Relaxed structures from a DFT study of interstitial H at the coherent interface of C54 TiSi2(001) with O-terminated α-quartz SiO2(0001)

They can include metastable forms and reference structures, such as a clean host or a free molecule. Learned potentials proposed many of the starting structures, and made any amorphous part.

A periodic cell (O36Si53Ti19), relaxed in r2SCAN with the first 18 atoms held:
108
Lattice="7.1153 4.1324 0 -7.1577 4.1324 0 -1.769 0.4366 24.2586" pbc="T T T"
Si -3.811 5.605 0.044
Si -1.422 1.471 0.061
Si 0.935 5.606 0.055
Si -5.928 4.084 0.247
Si -1.172 4.086 0.249
Si 3.59 4.079 0.243
Si -2.284 0.858 21.632
Si -4.676 4.954 21.62
Si 0.068 4.98 21.626
O -5.15 3.595 22.317
O -0.385 3.609 22.315
O -2.787 7.751 22.315
O -2.396 1.996 22.814
O -4.781 6.104 22.794
O -0.05 6.122 22.802
Ti -5.499 3.092 24.097
Ti -0.74 3.095 24.093
Ti -3.137 7.232 24.092
Ti -0.177 0.672 2.199
Si 2.19 2.065 2.245
Ti -2.578 4.804 2.2
Ti 2.181 4.803 2.192
Si -0.211 6.2 2.249
Si -2.569 2.07 2.252
Si -4.95 3.379 2.276
Si -0.193 3.377 2.28
Si 4.564 3.376 2.278
Si -0.148 2.054 4.392
Si -2.601 3.408 4.378
Si 2.159 3.408 4.362
Ti -4.953 4.8 4.389
Ti -0.198 4.803 4.392
Ti 4.563 4.799 4.39
Si -2.543 6.18 4.396
Si 2.215 6.181 4.379
Si -0.253 7.544 4.369
Si 0.975 1.325 6.51
Ti -1.382 2.72 6.537
Ti 3.371 2.734 6.521
Si -3.731 4.143 6.518
Si 1.027 4.115 6.498
Si 5.786 4.128 6.525
Si -1.419 5.464 6.527
Si 3.331 5.471 6.507
Ti 0.982 6.863 6.503
Ti -3.702 2.719 8.638
Ti 0.971 2.722 8.632
Si -6.137 4.111 8.644
Si -3.806 5.489 8.649
Si 0.982 5.459 8.603
Si -1.39 1.315 8.7
Si -1.369 4.121 8.682
Si 3.387 4.136 8.659
Ti -1.406 6.859 8.665
Si -4.984 3.338 10.659
Si -0.073 6.068 10.683
Si 2.123 1.998 10.76
Si 4.503 3.445 10.765
Si -0.176 3.516 10.777
Ti -2.649 4.79 10.791
Ti -0.096 0.612 10.925
Si -2.596 1.875 10.868
Ti 2.163 4.754 10.876
Si -1.552 3.055 12.543
Si 3.191 2.914 12.655
Ti -4.965 4.496 12.758
O -6.967 4.651 12.941
O 2.446 4.438 13.009
O -2.493 4.427 13.091
O -4.97 2.85 13.788
O -2.91 6.891 13.948
O -0.814 2.659 13.968
Si 2.471 5.519 14.297
Si -0.053 1.278 14.359
Si -2.37 5.446 14.423
O -0.872 5.547 14.94
O 3.947 5.493 14.939
O -5.683 5.574 14.932
O -0.838 0.507 15.53
O 1.523 4.876 15.452
O -3.299 4.815 15.579
Si 0.078 5.013 16.141
Si 4.814 4.937 16.17
Si -4.778 5.027 16.193
O -0.433 3.606 16.734
O -5.304 3.633 16.767
O 4.248 3.575 16.796
O -2.249 1.888 17.363
O 0.039 6.032 17.39
O -4.801 6.081 17.403
Si -1.345 3.075 17.97
Si 3.33 3.076 18.03
Si 0.938 7.212 18.015
O -7.141 4.208 18.632
O -2.316 4.214 18.572
O 2.403 4.244 18.623
O -5.19 2.578 19.186
O -0.396 2.568 19.172
O -2.875 6.657 19.203
Si -7.051 5.312 19.819
Si -2.297 5.276 19.801
Si 2.461 5.33 19.825
O -5.54 5.457 20.344
O -0.796 5.471 20.345
O -3.146 1.36 20.355
O -3.172 4.792 21.063
O -7.93 4.874 21.092
O 1.583 4.865 21.089

A slab (O36Si53Ti19, net moment 0.8 μB), relaxed in r2SCAN with the first 18 atoms held:
108
Lattice="7.1153 4.1324 0 -7.1577 4.1324 0 0 0 37.04" pbc="T T F"
Si -4.676 4.954 15.169
Si 0.068 4.98 15.175
Si 4.831 4.99 15.181
O -5.15 3.595 15.866
O -0.385 3.609 15.864
O 4.371 3.618 15.864
O 2.376 1.972 16.343
O -2.396 1.996 16.363
O -0.05 6.122 16.351
Ti -0.74 3.095 17.642
Ti 4.021 3.1 17.641
Ti 1.616 7.224 17.646
Si -3.191 1.908 17.869
Si 1.577 1.91 17.852
Si -0.834 6.043 17.862
Si -0.539 0.388 18.054
Si -2.941 4.523 18.057
Si 1.821 4.516 18.05
O -0.46 1.622 6.493
O -2.863 5.759 6.495
O 1.907 5.773 6.495
O -0.681 2.886 7.473
O 4.081 2.892 7.475
O 1.686 7.031 7.484
Si -0.055 1.503 8.053
Si -2.456 5.639 8.055
Si 2.308 5.643 8.055
O 1.453 1.467 8.565
O -0.946 5.594 8.562
O 3.815 5.595 8.569
O -0.904 0.633 9.115
O -3.308 4.776 9.121
O 1.453 4.772 9.112
Si -4.786 4.985 9.732
Si -0.024 4.981 9.726
Si 4.736 4.977 9.733
O -5.323 3.572 10.297
O -0.556 3.565 10.289
O 4.199 3.566 10.3
O -2.35 1.848 11.005
O 2.392 1.857 11.003
O 0 5.983 10.999
Si -1.42 3.04 11.556
Si 3.326 3.042 11.563
Si 0.925 7.175 11.56
O 0.025 0.056 12.188
O -2.36 4.191 12.175
O 2.396 4.198 12.189
O -0.424 2.549 12.732
O 4.314 2.541 12.74
O 1.92 6.684 12.735
Si 0.102 1.165 13.363
Si -2.3 5.291 13.358
Si 2.457 5.304 13.367
O 1.611 1.321 13.903
O -0.797 5.473 13.904
O 3.96 5.485 13.915
O -3.163 4.826 14.643
O -0.77 0.735 14.653
O 1.584 4.859 14.651
Ti -4.344 5.245 20.008
Ti 0.413 5.243 20.004
Ti 5.173 5.245 20.008
Si -4.336 2.508 20.062
Si 0.424 2.506 20.055
Si -1.964 3.818 20.087
Si 2.793 3.82 20.09
Si -1.978 6.642 20.059
Si 0.395 7.951 20.086
Ti 0.441 1.106 22.202
Si -1.914 2.487 22.197
Si 2.846 2.491 22.205
Si -4.378 3.849 22.183
Si 0.392 3.848 22.172
Si 5.141 3.855 22.178
Ti -1.97 5.244 22.203
Ti 2.79 5.243 22.208
Si 0.446 6.621 22.199
Si -0.801 1.754 24.314
Ti -3.147 3.183 24.325
Ti 1.605 3.163 24.328
Si -5.494 4.562 24.349
Si -0.735 4.569 24.302
Si 4.018 4.568 24.332
Si -3.201 5.906 24.345
Si 1.566 5.927 24.348
Ti -0.791 7.3 24.316
Si -0.684 0.408 26.445
Ti -0.8 3.184 26.411
Si -0.799 5.895 26.435
Si 3.931 5.936 26.448
Si 1.627 1.786 26.496
Ti 4.006 3.172 26.485
Si -3.145 4.56 26.517
Si 1.628 4.552 26.453
Ti 1.599 7.308 26.551
Ti -1.915 1.151 28.506
Si 0.35 2.498 28.458
Si -1.925 4.013 28.592
Si 2.777 3.956 28.573
Ti 0.446 5.211 28.605
Si -1.788 6.581 28.562
Ti -4.374 5.263 28.709
Si 2.829 6.479 28.675
Si 0.325 7.979 28.769
Si -2.788 2.837 30.417
Si 1.564 3.128 30.375
Ti -0.324 1.448 30.552

A slab (HO36Si53Ti19, net moment 0.5 μB), relaxed in r2SCAN with the first 18 atoms held:
109
Lattice="7.1153 4.1324 0 -7.1577 4.1324 0 0 0 37.04" pbc="T T F"
Si -4.676 4.954 15.169
Si 0.068 4.98 15.175
Si 4.831 4.99 15.181
O -5.15 3.595 15.866
O -0.385 3.609 15.864
O 4.371 3.619 15.863
O 2.377 1.972 16.343
O -2.396 1.996 16.363
O -0.05 6.122 16.351
Ti -0.74 3.095 17.642
Ti 4.021 3.1 17.641
Ti 1.616 7.224 17.646
Si -3.191 1.908 17.869
Si 1.578 1.91 17.852
Si -0.834 6.043 17.862
Si -0.539 0.388 18.054
Si -2.941 4.523 18.057
Si 1.821 4.516 18.051
O -0.458 1.629 6.487
O -2.863 5.768 6.492
O 1.91 5.769 6.487
O -0.68 2.889 7.471
O 4.081 2.897 7.478
O 1.688 7.029 7.473
Si -0.054 1.505 8.046
Si 2.31 5.642 8.048
Si -2.455 5.641 8.051
O 1.454 1.465 8.558
O -0.946 5.594 8.557
O 3.816 5.597 8.564
O -0.904 0.633 9.108
O -3.307 4.775 9.114
O 1.454 4.773 9.106
Si -4.785 4.986 9.726
Si -0.022 4.981 9.721
Si 4.737 4.979 9.727
O -5.321 3.573 10.293
O -0.552 3.566 10.286
O 4.2 3.567 10.296
O -2.347 1.849 10.999
O 2.395 1.859 10.996
O 0.002 5.984 10.994
Si -1.417 3.04 11.552
Si 3.329 3.043 11.558
Si 0.927 7.175 11.556
O 0.027 0.056 12.185
O -2.357 4.191 12.172
O 2.397 4.197 12.186
O -0.423 2.548 12.728
O 4.316 2.54 12.736
O 1.921 6.682 12.731
Si 0.103 1.163 13.361
Si -2.299 5.291 13.356
Si 2.457 5.303 13.365
O 1.61 1.321 13.904
O -0.797 5.473 13.904
O 3.959 5.485 13.915
O -3.164 4.827 14.639
O 1.583 4.857 14.648
O -0.771 0.733 14.65
Ti -4.345 5.244 20.006
Ti 0.415 5.243 20.004
Ti 5.174 5.244 20.008
Si -4.337 2.511 20.062
Si 0.424 2.506 20.054
Si -1.962 3.817 20.089
Si 2.796 3.817 20.087
Si -1.978 6.64 20.063
Si 0.396 7.95 20.086
Ti 0.434 1.111 22.201
Si -1.913 2.49 22.201
Si 2.847 2.487 22.201
Si -4.374 3.85 22.18
Si 0.39 3.849 22.174
Si 5.143 3.851 22.183
Ti -1.967 5.239 22.208
Ti 2.795 5.239 22.201
Si 0.444 6.62 22.199
Si -0.8 1.769 24.339
Ti -3.153 3.169 24.328
Ti 1.61 3.166 24.325
Si -5.496 4.586 24.322
Si -0.738 4.555 24.318
Si 4.024 4.575 24.336
Si -3.19 5.908 24.339
Si 1.567 5.9 24.321
Ti -0.787 7.313 24.328
Si -0.785 5.909 26.432
Ti 1.603 7.305 26.425
Si -0.728 0.425 26.501
Si 1.608 1.785 26.485
Ti -0.784 3.182 26.473
Ti 4.017 3.167 26.473
Si 1.656 4.546 26.458
Si -3.151 4.553 26.495
Si 3.958 5.929 26.502
Si 0.366 2.441 28.547
Si -1.996 3.994 28.604
Si 2.839 3.968 28.572
Ti 0.433 5.163 28.603
Si -1.803 6.542 28.555
Si 2.718 6.517 28.572
Si 0.399 7.872 28.572
Ti -4.403 5.213 28.684
Ti -1.91 1.18 28.754
Si -3.295 3.307 30.387
Si 1.567 3.274 30.384
H -1.36 0.918 30.546
Ti 0.455 0.998 30.546

A slab (O36Si53Ti19, net moment 1.7 μB), relaxed in r2SCAN with the first 18 atoms held:
108
Lattice="7.1153 4.1324 0 -7.1577 4.1324 0 0 0 37.04" pbc="T T F"
Si -4.676 4.954 15.169
Si 0.068 4.98 15.175
Si 4.831 4.99 15.181
O -5.15 3.595 15.866
O -0.385 3.609 15.864
O 4.371 3.619 15.863
O 2.377 1.972 16.343
O -2.396 1.996 16.363
O -0.05 6.122 16.351
Ti -0.74 3.095 17.642
Ti 4.021 3.1 17.641
Ti 1.616 7.224 17.646
Si -3.191 1.908 17.869
Si 1.578 1.91 17.852
Si -0.834 6.043 17.862
Si -0.539 0.388 18.054
Si -2.941 4.523 18.057
Si 1.821 4.516 18.051
O -0.459 1.627 6.485
O -2.864 5.767 6.491
O 1.909 5.77 6.486
O -0.681 2.888 7.469
O 4.079 2.896 7.476
O 1.687 7.029 7.472
Si -0.055 1.504 8.045
Si -2.457 5.641 8.05
Si 2.308 5.642 8.047
O 1.453 1.466 8.558
O -0.947 5.594 8.556
O 3.814 5.597 8.563
O -0.905 0.633 9.106
O -3.308 4.774 9.112
O 1.453 4.773 9.105
Si -4.786 4.985 9.725
Si -0.023 4.981 9.72
Si 4.736 4.978 9.726
O -5.323 3.573 10.292
O -0.554 3.565 10.284
O 4.198 3.567 10.294
O -2.348 1.848 10.998
O 2.395 1.857 10.996
O 0.001 5.983 10.993
Si -1.418 3.038 11.551
Si 3.329 3.042 11.558
Si 0.926 7.174 11.555
O 0.027 0.053 12.186
O -2.357 4.189 12.173
O 2.397 4.194 12.188
O -0.422 2.546 12.726
O 4.318 2.539 12.733
O 1.922 6.679 12.729
Si 0.103 1.162 13.361
Si -2.299 5.29 13.355
Si 2.457 5.301 13.365
O 1.61 1.321 13.904
O -0.797 5.472 13.904
O 3.959 5.484 13.915
O -3.164 4.827 14.638
O 1.584 4.858 14.649
O -0.771 0.734 14.65
Ti -4.344 5.245 20.006
Ti 0.415 5.244 20.004
Ti 5.174 5.245 20.009
Si -4.337 2.511 20.063
Si 0.425 2.507 20.054
Si -1.962 3.817 20.088
Si 2.795 3.818 20.087
Si -1.978 6.641 20.062
Si 0.396 7.951 20.086
Ti 0.435 1.111 22.201
Si -1.913 2.49 22.201
Si 2.847 2.489 22.201
Si -4.376 3.85 22.181
Si 0.389 3.851 22.176
Si 5.143 3.852 22.184
Ti -1.967 5.24 22.206
Ti 2.793 5.24 22.203
Si 0.442 6.621 22.199
Si -0.798 1.771 24.333
Ti -3.153 3.173 24.326
Ti 1.61 3.163 24.327
Si -5.494 4.587 24.328
Si -0.738 4.559 24.319
Si 4.02 4.574 24.333
Si -3.194 5.906 24.34
Si 1.565 5.904 24.323
Ti -0.788 7.311 24.329
Si -0.803 5.909 26.44
Ti 1.595 7.305 26.437
Si -0.725 0.428 26.485
Si 1.61 1.788 26.505
Ti -0.783 3.18 26.468
Ti 4.015 3.167 26.47
Si 1.644 4.543 26.456
Si -3.157 4.557 26.503
Si 3.956 5.934 26.486
Si 0.346 2.451 28.568
Si -1.978 3.998 28.588
Si 2.835 3.963 28.558
Ti 0.434 5.174 28.604
Si 2.724 6.507 28.563
Si -1.815 6.566 28.58
Si 0.359 7.898 28.582
Ti -1.936 1.187 28.664
Ti -4.406 5.202 28.728
Si -3.188 3.175 30.376
Si 1.548 3.333 30.384
Ti 0.528 1.015 30.568

A slab (HO36Si53Ti19, net moment 1.4 μB), relaxed in r2SCAN with the first 18 atoms held:
109
Lattice="7.1153 4.1324 0 -7.1577 4.1324 0 0 0 37.04" pbc="T T F"
Si -4.676 4.954 15.169
Si 0.068 4.98 15.175
Si 4.831 4.99 15.181
O -5.15 3.595 15.866
O -0.385 3.609 15.864
O 4.371 3.619 15.863
O 2.377 1.972 16.343
O -2.396 1.996 16.363
O -0.05 6.122 16.351
Ti -0.74 3.095 17.642
Ti 4.021 3.1 17.641
Ti 1.616 7.224 17.646
Si -3.191 1.908 17.869
Si 1.578 1.91 17.852
Si -0.834 6.043 17.862
Si -0.539 0.388 18.054
Si -2.941 4.523 18.057
Si 1.821 4.516 18.051
O -0.459 1.626 6.484
O -2.865 5.767 6.49
O 1.907 5.77 6.485
O -0.682 2.888 7.468
O 4.078 2.895 7.475
O 1.686 7.029 7.471
Si -0.055 1.504 8.045
Si -2.457 5.64 8.049
Si 2.307 5.642 8.046
O 1.452 1.466 8.557
O -0.948 5.593 8.555
O 3.814 5.596 8.562
O -0.906 0.632 9.105
O -3.309 4.773 9.111
O 1.452 4.772 9.104
Si -4.787 4.984 9.725
Si -0.024 4.98 9.719
Si 4.735 4.978 9.725
O -5.324 3.572 10.291
O -0.554 3.564 10.284
O 4.197 3.567 10.293
O -2.349 1.848 10.996
O 2.395 1.856 10.996
O 0 5.982 10.992
Si -1.418 3.038 11.55
Si 3.328 3.041 11.557
Si 0.926 7.173 11.554
O 0.027 0.052 12.187
O -2.357 4.188 12.173
O 2.397 4.192 12.189
O -0.422 2.544 12.725
O 4.319 2.538 12.732
O 1.923 6.678 12.727
Si 0.103 1.162 13.361
Si -2.298 5.289 13.354
Si 2.457 5.3 13.364
O 1.61 1.32 13.903
O -0.797 5.472 13.904
O 3.959 5.484 13.914
O -3.164 4.828 14.638
O 1.584 4.859 14.649
O -0.771 0.734 14.651
Ti -4.345 5.244 20.008
Ti 0.414 5.242 20.004
Ti 5.171 5.244 20.006
Si -4.335 2.507 20.063
Si 0.425 2.504 20.057
Si -1.961 3.817 20.086
Si 2.792 3.818 20.09
Si -1.979 6.641 20.058
Si 0.394 7.95 20.086
Ti 0.442 1.103 22.207
Si -1.918 2.488 22.194
Si 2.846 2.488 22.205
Si -4.377 3.848 22.185
Si 0.393 3.847 22.174
Si 5.137 3.855 22.174
Ti -1.968 5.242 22.201
Ti 2.788 5.243 22.21
Si 0.449 6.619 22.197
Si -0.797 1.761 24.314
Ti -3.145 3.183 24.328
Ti 1.606 3.162 24.326
Si -0.731 4.569 24.303
Si 4.015 4.571 24.328
Si -3.202 5.898 24.339
Ti -0.793 7.296 24.306
Si -5.497 4.553 24.362
Si 1.563 5.934 24.361
Si -0.704 0.415 26.411
Ti -0.789 3.185 26.419
Si 1.633 4.549 26.448
Si -0.797 5.905 26.437
Si 1.636 1.788 26.489
Ti 4.012 3.167 26.471
Si -3.136 4.552 26.516
Si 3.934 5.942 26.454
Ti 1.591 7.314 26.605
Ti -1.908 1.14 28.506
Si 0.374 2.479 28.462
Si -1.923 4.006 28.594
Si 2.805 3.961 28.553
Ti 0.45 5.198 28.592
Si -1.808 6.567 28.566
Ti -4.325 5.325 28.686
Si 2.853 6.458 28.702
Si 0.234 7.971 28.795
Si -2.769 2.83 30.429
Si 1.581 3.183 30.359
H -6.639 3.89 30.432
Ti -0.287 1.473 30.591

A slab (HO36Si53Ti19, net moment 0.8 μB), relaxed in r2SCAN with the first 18 atoms held:
109
Lattice="7.1153 4.1324 0 -7.1577 4.1324 0 0 0 37.04" pbc="T T F"
Si -4.676 4.954 15.169
Si 0.068 4.98 15.175
Si 4.831 4.99 15.181
O -5.15 3.595 15.866
O -0.385 3.609 15.864
O 4.371 3.619 15.863
O 2.377 1.972 16.343
O -2.396 1.996 16.363
O -0.05 6.122 16.351
Ti -0.74 3.095 17.642
Ti 4.021 3.1 17.641
Ti 1.616 7.224 17.646
Si -3.191 1.908 17.869
Si 1.578 1.91 17.852
Si -0.834 6.043 17.862
Si -0.539 0.388 18.054
Si -2.941 4.523 18.057
Si 1.821 4.516 18.051
O -0.458 1.629 6.486
O -2.863 5.766 6.49
O 1.909 5.768 6.487
O -0.68 2.89 7.47
O 4.08 2.894 7.476
O 1.686 7.029 7.471
Si -0.054 1.506 8.046
Si -2.456 5.638 8.049
Si 2.308 5.643 8.048
O 1.454 1.465 8.557
O -0.947 5.593 8.556
O 3.815 5.598 8.563
O -0.905 0.634 9.107
O -3.308 4.772 9.112
O 1.453 4.773 9.106
Si -4.785 4.984 9.725
Si -0.023 4.981 9.721
Si 4.736 4.979 9.726
O -5.322 3.572 10.292
O -0.553 3.565 10.285
O 4.199 3.568 10.294
O -2.349 1.849 10.998
O 2.396 1.857 10.995
O 0 5.983 10.993
Si -1.418 3.039 11.551
Si 3.329 3.042 11.557
Si 0.926 7.174 11.555
O 0.027 0.054 12.186
O -2.356 4.19 12.173
O 2.397 4.194 12.188
O -0.423 2.546 12.727
O 4.318 2.54 12.734
O 1.922 6.679 12.729
Si 0.103 1.163 13.361
Si -2.298 5.29 13.355
Si 2.457 5.301 13.365
O 1.61 1.321 13.904
O -0.797 5.473 13.904
O 3.959 5.484 13.915
O -3.164 4.827 14.638
O 1.584 4.858 14.649
O -0.771 0.734 14.651
Ti -4.343 5.245 20.008
Ti 0.415 5.243 20.004
Ti 5.173 5.244 20.007
Si -4.335 2.508 20.063
Si 0.426 2.506 20.058
Si -1.962 3.816 20.086
Si 2.794 3.82 20.09
Si -1.978 6.643 20.058
Si 0.394 7.95 20.087
Ti 0.444 1.103 22.207
Si -1.912 2.486 22.195
Si 2.847 2.492 22.207
Si -4.376 3.848 22.184
Si 0.397 3.848 22.174
Si 5.141 3.853 22.178
Ti -1.968 5.243 22.199
Ti 2.791 5.244 22.209
Si 0.45 6.62 22.202
Si -0.793 1.752 24.311
Ti -3.142 3.183 24.321
Ti 1.606 3.162 24.332
Si -0.734 4.575 24.302
Si 4.017 4.577 24.333
Si -3.202 5.899 24.336
Ti -0.791 7.3 24.319
Si -5.493 4.551 24.365
Si 1.562 5.923 24.359
Ti -0.806 3.183 26.395
Si -0.804 5.895 26.442
Si 3.914 5.936 26.444
Si 1.623 1.778 26.495
Ti 3.999 3.163 26.458
Si 6.397 4.54 26.454
Si -3.15 4.554 26.515
Si 1.644 4.553 26.474
Ti 1.6 7.297 26.585
Si 0.33 2.501 28.444
Ti -1.967 1.167 28.522
Si 2.824 3.917 28.555
Si -1.918 4.021 28.572
Ti 0.443 5.215 28.643
Si -1.836 6.579 28.561
Ti -4.384 5.238 28.703
Si 0.258 8.004 28.742
Si 2.721 6.463 28.808
H 1.539 6.062 29.898
Si 1.597 3.076 30.347
Si -2.771 2.898 30.419
Ti -0.338 1.477 30.55

A slab (HO36Si53Ti19, net moment 0.9 μB), relaxed in r2SCAN with the first 18 atoms held:
109
Lattice="7.1153 4.1324 0 -7.1577 4.1324 0 0 0 37.04" pbc="T T F"
Si -4.676 4.954 15.169
Si 0.068 4.98 15.175
Si 4.831 4.99 15.181
O -5.15 3.595 15.866
O -0.385 3.609 15.864
O 4.371 3.619 15.863
O 2.377 1.972 16.343
O -2.396 1.996 16.363
O -0.05 6.122 16.351
Ti -0.74 3.095 17.642
Ti 4.021 3.1 17.641
Ti 1.616 7.224 17.646
Si -3.191 1.908 17.869
Si 1.578 1.91 17.852
Si -0.834 6.043 17.862
Si -0.539 0.388 18.054
Si -2.941 4.523 18.057
Si 1.821 4.516 18.051
O -0.46 1.628 6.486
O -2.864 5.77 6.492
O 1.909 5.768 6.486
O -0.681 2.889 7.47
O 4.08 2.897 7.478
O 1.686 7.028 7.471
Si -0.055 1.504 8.046
Si 2.309 5.641 8.047
Si -2.456 5.642 8.05
O 1.453 1.464 8.556
O -0.947 5.594 8.556
O 3.814 5.598 8.564
O -0.905 0.633 9.107
O -3.308 4.774 9.113
O 1.453 4.772 9.105
Si -4.786 4.985 9.725
Si -0.023 4.981 9.72
Si 4.736 4.979 9.726
O -5.322 3.573 10.292
O -0.554 3.565 10.285
O 4.198 3.567 10.295
O -2.348 1.848 10.998
O 2.394 1.858 10.995
O 0.001 5.983 10.993
Si -1.418 3.039 11.551
Si 3.328 3.042 11.558
Si 0.926 7.174 11.555
O 0.027 0.053 12.186
O -2.357 4.19 12.173
O 2.397 4.194 12.188
O -0.422 2.546 12.726
O 4.317 2.539 12.733
O 1.922 6.68 12.729
Si 0.103 1.162 13.361
Si -2.299 5.29 13.355
Si 2.457 5.301 13.365
O 1.61 1.321 13.904
O -0.797 5.473 13.904
O 3.959 5.484 13.915
O -3.164 4.827 14.639
O 1.584 4.858 14.649
O -0.771 0.734 14.65
Ti -4.343 5.246 20.007
Ti 0.414 5.245 20.004
Ti 5.173 5.245 20.008
Si -4.334 2.51 20.064
Si 0.425 2.507 20.055
Si -1.962 3.818 20.087
Si 2.793 3.821 20.091
Si -1.977 6.643 20.058
Si 0.396 7.952 20.086
Ti 0.442 1.106 22.203
Si -1.912 2.488 22.197
Si 2.852 2.493 22.206
Si 0.395 3.849 22.172
Si -4.376 3.852 22.183
Si 5.141 3.855 22.18
Ti -1.97 5.247 22.201
Ti 2.793 5.244 22.212
Si 0.446 6.621 22.201
Si -0.8 1.753 24.309
Ti -3.144 3.19 24.322
Ti 1.607 3.16 24.326
Si -0.735 4.581 24.299
Si 4.019 4.561 24.342
Si 1.572 5.931 24.349
Ti -0.791 7.308 24.32
Si -5.49 4.561 24.354
Si -3.205 5.904 24.354
Ti -0.805 3.182 26.387
Si 1.609 4.548 26.44
Si -0.824 5.895 26.427
Si 3.918 5.946 26.436
Si -0.694 0.422 26.461
Si 1.643 1.777 26.505
Ti 4 3.174 26.516
Si -3.136 4.561 26.538
Ti 1.559 7.31 26.559
Si 0.363 2.509 28.437
Ti -1.942 1.187 28.499
Si -1.846 3.969 28.574
Si 2.75 4.023 28.557
Ti 0.42 5.237 28.57
Si 2.813 6.527 28.644
Si -1.892 6.514 28.665
Ti -4.321 5.314 28.759
Si 0.224 7.992 28.807
H -2.924 6.219 29.876
Si -2.835 2.9 30.402
Si 1.554 3.176 30.362
Ti -0.392 1.573 30.548
